Relaxed structures: Ba on Ga2AsP(110)

The contact is strained to fit the semiconductor's face, in one or more orientations, and the learned potential PET-MAD chose the terminations. DFT then relaxed each cell, with the semiconductor's middle held.

A periodic cell with two interfaces (As24Ba20Ga38P18), relaxed in r2SCAN:
100
Lattice="3.9304 5.5612 0 -7.8608 5.5612 0 -1.4257 -2.0258 44.747" pbc="T T T"
Ga -1.965 2.732 0
As -3.93 4.171 0
As 0 4.171 0
Ga -5.896 8.293 0
Ga -1.965 8.293 0
As -3.93 9.732 0
Ga 0 0.049 1.965
P -1.965 1.39 1.965
Ga -3.93 5.61 1.965
Ga 0 5.61 1.965
P -5.896 6.951 1.965
P -1.965 6.951 1.965
Ga -1.965 2.732 3.931
As -3.93 4.171 3.931
As 0 4.171 3.931
Ga -5.896 8.293 3.931
Ga -1.965 8.293 3.931
As -3.93 9.732 3.931
Ga -0.003 0.021 5.915
P -1.957 1.404 5.926
Ga -3.929 5.581 5.906
Ga 0.001 5.636 5.868
P -5.893 6.921 5.862
P -1.974 6.945 5.897
Ga -5.904 8.313 7.748
As -0.007 4.183 7.816
Ga -1.978 2.722 7.923
As -3.948 4.189 7.914
Ga -1.94 8.22 7.893
As -3.909 9.708 7.91
Ga 0.18 5.644 9.769
P -5.985 7.075 9.766
Ga -0.075 0.091 9.851
P -1.909 6.85 9.921
P -1.935 1.542 10.001
Ga -4.093 5.505 10.01
Ga 1.419 3.568 11.089
Ga -5.312 3.144 11.441
As -3.926 9.611 11.875
Ba -2.028 3.991 12.298
Ba -5.809 6.396 12.805
Ba 1.902 5.129 14.152
Ba -2.367 8.137 14.488
As -0.376 2.726 14.983
As -3.775 5.133 15.161
Ga -1.177 5.145 15.572
Ba -2.965 2.51 16.865
Ba -6.414 6.265 16.915
As -4.348 9.296 16.854
Ba 0.712 4.126 18.248
Ba -2.93 6.699 18.151
Ba -4.947 3.962 21.066
Ba -1.105 1.234 21.165
Ba -5.048 8.098 22.028
Ba -1.103 5.4 22.186
Ba -3.047 2.557 25.579
Ba -6.927 5.356 25.622
As -1.109 1.138 27.579
As -4.982 3.921 27.596
Ba 0.851 3.945 27.929
Ba -2.993 6.695 27.934
As -5.065 7.966 29.85
Ba -2.944 2.567 29.993
Ba -7.032 5.246 29.991
As -1.037 5.454 30.109
Ba 1.044 3.956 32.022
Ba -3.174 6.713 32.279
As -1.295 1.824 33.028
P -7.152 3.988 33.473
Ga -3.612 1.343 33.79
Ga -7.334 6.156 34.36
Ga -5.173 3.255 34.668
Ga -5.419 8.433 34.671
Ga -1.49 3.58 34.931
P -3.462 4.887 34.857
P 0.584 4.812 34.997
As -5.402 2.069 36.836
Ga 0.561 0.823 36.853
As -1.465 2.166 36.935
Ga -3.419 6.133 36.88
Ga -3.393 0.655 36.959
As -5.266 7.724 36.989
Ga -5.378 3.554 38.805
P -7.292 4.976 38.812
Ga -1.452 3.588 38.872
Ga 2.56 3.637 38.885
P -3.411 4.894 38.891
P 0.54 4.892 38.902
Ga -3.391 0.706 40.816
As -5.356 2.145 40.816
As -1.426 2.145 40.816
Ga -7.321 6.267 40.816
Ga -3.391 6.267 40.816
As -5.356 7.707 40.816
Ga -5.356 3.584 42.782
Ga -1.426 3.584 42.782
Ga 2.505 3.584 42.782
P -7.321 4.925 42.782
P -3.391 4.925 42.782
P 0.539 4.925 42.782
